Relaxed surfaces of Y2PdN (Cmcm)

Miller indices refer to the conventional cell with roughly a = 3.5 Å, b = 17.3 Å, c = 4.7 Å. A slab's termination, or an adsorbate's site, needn't be the most stable one. Unless it was free, the lattice is the bulk crystal's, which may come from another functional.

A (001) slab (6 N, 6 Pd and 12 Y atoms), relaxed in LDA:
24
Lattice="3.3972 0 0 -1.6986 8.4401 0 0 0 27.3358" pbc="T T F"
Pd 0 0.836 7.734
Y 0 3.652 7.657
N 1.699 5.174 7.721
Y 0 6.935 7.828
N 0 3.428 9.95
Y 1.699 1.606 9.98
Y 1.699 4.985 10.127
Pd 1.699 7.746 10.092
Pd 0 0.737 12.456
Y 0 3.479 12.471
N 1.699 5.063 12.486
Y 0 6.883 12.483
N 0 3.377 14.85
Y 1.699 1.557 14.853
Y 1.699 4.961 14.864
Pd 1.699 7.703 14.879
Pd 0 0.694 17.244
Y 0 3.455 17.209
N 1.699 5.012 17.386
Y 0 6.834 17.355
Y 1.699 1.506 19.508
N 0 3.266 19.614
Pd 1.699 7.604 19.602
Y 1.699 4.788 19.678
